Relaxed surfaces of Mn2Cu2Sn3 (Pnma)

Miller indices refer to the conventional cell with roughly a = 7.4 Å, b = 5.4 Å, c = 12.7 Å. A slab's termination, or an adsorbate's site, needn't be the most stable one. Unless it was free, the lattice is the bulk crystal's, which may come from another functional.

A (101) slab with H added as an adsorbate (16 Cu, 1 H, 16 Mn and 24 Sn atoms, net moment 19.8 μB), relaxed in RPBE with the first 37 atoms held:
57
Lattice="5.3539 0 0 0 14.8967 0 0 0 25.4597" pbc="T T F"
Sn 4.015 6.664 5.856
Sn 1.338 8.474 5.86
Sn 1.338 1.588 6.123
Cu 0.021 4.006 6.112
Cu 2.656 4.006 6.112
Sn 4.015 13.436 6.125
Mn 1.338 13.716 6.172
Cu 0.089 11.203 6.424
Cu 2.588 11.203 6.424
Sn 4.015 2.335 7.756
Mn 4.015 5.06 8.117
Mn 2.689 14.889 8.145
Mn 5.342 14.889 8.145
Sn 1.338 5.148 8.211
Mn 2.687 7.488 8.232
Mn 5.344 7.488 8.232
Mn 1.338 9.831 8.305
Sn 4.015 9.888 8.339
Sn 1.338 12.551 8.715
Sn 1.338 1.271 10.238
Cu 2.698 3.761 10.174
Cu 5.333 3.761 10.174
Mn 4.015 1.276 10.302
Sn 4.015 13.434 10.275
Sn 4.015 6.37 10.5
Sn 1.338 8.201 10.507
Cu 0.021 10.995 10.565
Cu 2.656 10.995 10.565
Cu 2.698 0.094 12.394
Cu 5.333 0.094 12.394
Sn 1.338 4.696 12.439
Sn 4.015 2.873 12.467
Mn 1.338 9.816 12.666
Sn 4.015 9.78 12.669
Sn 1.338 12.557 12.681
Cu 0.021 7.305 12.772
Cu 2.656 7.305 12.772
Sn 4.015 13.382 14.223
Mn 4.015 1.201 14.621
Sn 1.338 1.215 14.718
Mn 0.02 3.628 14.731
Mn 2.657 3.628 14.731
Sn 4.015 6.002 14.748
Mn 1.338 5.993 14.848
Mn 2.691 11.043 14.764
Mn 5.339 11.043 14.764
Sn 1.338 8.725 15.186
Cu 2.735 14.686 16.582
Cu 5.296 14.686 16.582
Sn 4.015 9.54 16.818
Sn 1.338 12.338 16.751
Mn 4.015 12.316 16.825
Cu 2.687 7.087 16.854
Cu 5.344 7.087 16.854
Sn 4.015 2.633 17.005
Sn 1.338 4.422 17.163
H 4.016 13.94 17.588

A (101) slab with H added as an adsorbate (16 Cu, 1 H, 16 Mn and 24 Sn atoms, net moment 20.2 μB), relaxed in RPBE with the first 37 atoms held:
57
Lattice="5.3539 0 0 0 14.8967 0 0 0 25.4597" pbc="T T F"
Sn 4.015 6.664 5.856
Sn 1.338 8.474 5.86
Sn 1.338 1.588 6.123
Cu 0.021 4.006 6.112
Cu 2.656 4.006 6.112
Sn 4.015 13.436 6.125
Mn 1.338 13.716 6.172
Cu 0.089 11.203 6.424
Cu 2.588 11.203 6.424
Sn 4.015 2.335 7.756
Mn 4.015 5.06 8.117
Mn 2.689 14.889 8.145
Mn 5.342 14.889 8.145
Sn 1.338 5.148 8.211
Mn 2.687 7.488 8.232
Mn 5.344 7.488 8.232
Mn 1.338 9.831 8.305
Sn 4.015 9.888 8.339
Sn 1.338 12.551 8.715
Sn 1.338 1.271 10.238
Cu 2.698 3.761 10.174
Cu 5.333 3.761 10.174
Mn 4.015 1.276 10.302
Sn 4.015 13.434 10.275
Sn 4.015 6.37 10.5
Sn 1.338 8.201 10.507
Cu 0.021 10.995 10.565
Cu 2.656 10.995 10.565
Cu 2.698 0.094 12.394
Cu 5.333 0.094 12.394
Sn 1.338 4.696 12.439
Sn 4.015 2.873 12.467
Mn 1.338 9.816 12.666
Sn 4.015 9.78 12.669
Sn 1.338 12.557 12.681
Cu 0.021 7.305 12.772
Cu 2.656 7.305 12.772
Sn 4.015 13.381 14.217
Mn 4.015 1.202 14.612
Sn 1.338 1.274 14.598
Mn 0.007 3.637 14.726
Mn 2.67 3.637 14.726
Sn 4.015 6.003 14.702
Mn 0.01 11.058 14.753
Mn 2.667 11.058 14.753
Mn 1.338 6.017 14.852
Sn 1.338 8.694 15.294
Cu 2.734 14.768 16.488
Cu 5.297 14.768 16.488
Sn 4.015 9.631 16.784
Mn 4.015 12.401 16.845
Sn 1.338 12.457 16.752
Sn 4.015 2.583 17.02
Cu 2.718 6.907 16.965
Cu 5.313 6.907 16.965
Sn 1.338 4.357 17.134
H 4.015 6.575 17.947

A (101) slab (16 Cu, 16 Mn and 24 Sn atoms, net moment 20.3 μB), relaxed in RPBE with the first 37 atoms held:
56
Lattice="5.3539 0 0 0 14.8967 0 0 0 25.4597" pbc="T T F"
Sn 4.015 6.664 5.856
Sn 1.338 8.474 5.86
Sn 1.338 1.588 6.123
Cu 0.021 4.006 6.112
Cu 2.656 4.006 6.112
Sn 4.015 13.436 6.125
Mn 1.338 13.716 6.172
Cu 0.089 11.203 6.424
Cu 2.588 11.203 6.424
Sn 4.015 2.335 7.756
Mn 4.015 5.06 8.117
Mn 2.689 14.889 8.145
Mn 5.342 14.889 8.145
Sn 1.338 5.148 8.211
Mn 2.687 7.488 8.232
Mn 5.344 7.488 8.232
Mn 1.338 9.831 8.305
Sn 4.015 9.888 8.339
Sn 1.338 12.551 8.715
Sn 1.338 1.271 10.238
Cu 2.698 3.761 10.174
Cu 5.333 3.761 10.174
Mn 4.015 1.276 10.302
Sn 4.015 13.434 10.275
Sn 4.015 6.37 10.5
Sn 1.338 8.201 10.507
Cu 0.021 10.995 10.565
Cu 2.656 10.995 10.565
Cu 2.698 0.094 12.394
Cu 5.333 0.094 12.394
Sn 1.338 4.696 12.439
Sn 4.015 2.873 12.467
Mn 1.338 9.816 12.666
Sn 4.015 9.78 12.669
Sn 1.338 12.557 12.681
Cu 0.021 7.305 12.772
Cu 2.656 7.305 12.772
Sn 4.015 13.375 14.229
Mn 4.015 1.2 14.619
Sn 1.338 1.256 14.605
Mn 0.014 3.632 14.74
Mn 2.663 3.632 14.74
Sn 4.015 6.006 14.75
Mn 2.679 11.044 14.78
Mn 5.351 11.044 14.78
Mn 1.338 5.991 14.851
Sn 1.338 8.717 15.192
Cu 2.736 14.724 16.483
Cu 5.294 14.724 16.483
Sn 4.015 9.52 16.802
Sn 1.338 12.429 16.773
Cu 2.685 7.066 16.865
Cu 5.346 7.066 16.865
Mn 4.015 12.328 16.863
Sn 4.015 2.587 17.025
Sn 1.338 4.402 17.168

A (101) slab with S added as an adsorbate (16 Cu, 16 Mn, 1 S and 24 Sn atoms, net moment 20.1 μB), relaxed in RPBE with the first 37 atoms held:
57
Lattice="5.3539 0 0 0 14.8967 0 0 0 25.4597" pbc="T T F"
Sn 1.338 4.405 5.788
Sn 4.015 2.595 5.93
Cu 2.683 7.066 6.089
Cu 5.348 7.066 6.089
Sn 4.015 9.517 6.149
Mn 4.015 12.317 6.088
Sn 1.338 12.438 6.187
Cu 2.741 14.73 6.468
Cu 5.29 14.73 6.468
Sn 1.338 8.72 7.766
Mn 1.338 5.992 8.105
Mn 0.015 3.635 8.221
Mn 2.662 3.635 8.221
Sn 4.015 6.007 8.207
Mn 2.682 11.045 8.178
Mn 5.349 11.045 8.178
Mn 4.015 1.204 8.335
Sn 1.338 1.258 8.341
Sn 4.015 13.382 8.72
Cu 0.021 7.305 10.187
Cu 2.656 7.305 10.187
Mn 1.338 9.816 10.293
Sn 4.015 9.78 10.291
Sn 1.338 12.557 10.279
Sn 4.015 2.873 10.492
Sn 1.338 4.696 10.521
Cu 2.698 0.094 10.565
Cu 5.333 0.094 10.565
Cu 0.021 10.995 12.394
Cu 2.656 10.995 12.394
Sn 4.015 6.37 12.459
Sn 1.338 8.201 12.453
Sn 1.338 1.271 12.722
Mn 4.015 1.276 12.658
Sn 4.015 13.434 12.685
Cu 2.698 3.761 12.785
Cu 5.333 3.761 12.785
Sn 1.338 12.541 14.312
Mn 2.679 0.003 14.729
Mn 5.352 0.003 14.729
Mn 2.699 7.491 14.713
Mn 5.332 7.491 14.713
Mn 1.338 9.824 14.691
Sn 4.015 9.94 14.75
Mn 4.015 5.035 14.837
Sn 1.339 5.15 14.76
Sn 4.016 2.308 15.196
Sn 4.015 13.557 16.665
Sn 1.339 1.506 16.791
Cu 0.03 3.949 16.833
Cu 2.647 3.949 16.833
Cu 0.03 11.102 16.769
Cu 2.647 11.103 16.768
Mn 1.338 13.626 16.962
Sn 4.016 6.587 17.111
Sn 1.339 8.302 17.08
S 1.338 11.935 18.469

A (101) slab with S added as an adsorbate (16 Cu, 16 Mn, 1 S and 24 Sn atoms, net moment 20.4 μB), relaxed in RPBE with the first 37 atoms held:
57
Lattice="5.3539 0 0 0 14.8967 0 0 0 25.4597" pbc="T T F"
Sn 4.015 6.664 5.856
Sn 1.338 8.474 5.86
Sn 1.338 1.588 6.123
Cu 0.021 4.006 6.112
Cu 2.656 4.006 6.112
Sn 4.015 13.436 6.125
Mn 1.338 13.716 6.172
Cu 0.089 11.203 6.424
Cu 2.588 11.203 6.424
Sn 4.015 2.335 7.756
Mn 4.015 5.06 8.117
Mn 2.689 14.889 8.145
Mn 5.342 14.889 8.145
Sn 1.338 5.148 8.211
Mn 2.687 7.488 8.232
Mn 5.344 7.488 8.232
Mn 1.338 9.831 8.305
Sn 4.015 9.888 8.339
Sn 1.338 12.551 8.715
Sn 1.338 1.271 10.238
Cu 2.698 3.761 10.174
Cu 5.333 3.761 10.174
Mn 4.015 1.276 10.302
Sn 4.015 13.434 10.275
Sn 4.015 6.37 10.5
Sn 1.338 8.201 10.507
Cu 0.021 10.995 10.565
Cu 2.656 10.995 10.565
Cu 2.698 0.094 12.394
Cu 5.333 0.094 12.394
Sn 1.338 4.696 12.439
Sn 4.015 2.873 12.467
Mn 1.338 9.816 12.666
Sn 4.015 9.78 12.669
Sn 1.338 12.557 12.681
Cu 0.021 7.305 12.772
Cu 2.656 7.305 12.772
Sn 4.015 13.4 14.3
Sn 1.338 1.207 14.717
Mn 4.015 1.207 14.651
Mn 0.024 3.639 14.727
Mn 2.653 3.639 14.727
Mn 2.701 11.037 14.743
Mn 5.33 11.037 14.743
Mn 1.338 6.007 14.845
Sn 4.015 6.013 14.755
Sn 1.338 8.731 15.197
Sn 1.338 12.391 16.616
Cu 2.69 14.854 16.729
Cu 5.341 14.854 16.729
Sn 4.015 9.546 16.806
Cu 2.689 7.089 16.865
Cu 5.342 7.089 16.865
Sn 4.015 2.723 17.019
Mn 4.015 12.348 17.002
Sn 1.338 4.457 17.173
S 4.015 14.092 18.443

A (101) slab with S added as an adsorbate (16 Cu, 16 Mn, 1 S and 24 Sn atoms, net moment 20.3 μB), relaxed in RPBE with the first 37 atoms held:
57
Lattice="5.3539 0 0 0 14.8967 0 0 0 25.4597" pbc="T T F"
Sn 1.338 4.405 5.788
Sn 4.015 2.595 5.93
Cu 2.683 7.066 6.089
Cu 5.348 7.066 6.089
Sn 4.015 9.517 6.149
Mn 4.015 12.317 6.088
Sn 1.338 12.438 6.187
Cu 2.741 14.73 6.468
Cu 5.29 14.73 6.468
Sn 1.338 8.72 7.766
Mn 1.338 5.992 8.105
Mn 0.015 3.635 8.221
Mn 2.662 3.635 8.221
Sn 4.015 6.007 8.207
Mn 2.682 11.045 8.178
Mn 5.349 11.045 8.178
Mn 4.015 1.204 8.335
Sn 1.338 1.258 8.341
Sn 4.015 13.382 8.72
Cu 0.021 7.305 10.187
Cu 2.656 7.305 10.187
Mn 1.338 9.816 10.293
Sn 4.015 9.78 10.291
Sn 1.338 12.557 10.279
Sn 4.015 2.873 10.492
Sn 1.338 4.696 10.521
Cu 2.698 0.094 10.565
Cu 5.333 0.094 10.565
Cu 0.021 10.995 12.394
Cu 2.656 10.995 12.394
Sn 4.015 6.37 12.459
Sn 1.338 8.201 12.453
Sn 1.338 1.271 12.722
Mn 4.015 1.276 12.658
Sn 4.015 13.434 12.685
Cu 2.698 3.761 12.785
Cu 5.333 3.761 12.785
Sn 1.317 12.544 14.281
Sn 4.037 9.9 14.648
Sn 1.348 5.151 14.735
Mn 2.703 7.486 14.712
Mn 5.348 7.486 14.723
Mn 1.342 9.831 14.665
Mn 2.673 0.015 14.776
Mn 4.025 5.06 14.837
Mn 0.001 14.889 14.8
Sn 4.025 2.34 15.187
Cu 2.616 11.203 16.497
Cu 0.128 11.038 16.729
Sn 4.001 13.467 16.736
Sn 1.354 1.592 16.797
Cu 0.036 4.001 16.834
Cu 2.666 4.008 16.837
Mn 1.391 13.731 16.868
Sn 4.037 6.642 17.107
Sn 1.372 8.4 17.075
S 0.273 12.562 18.482
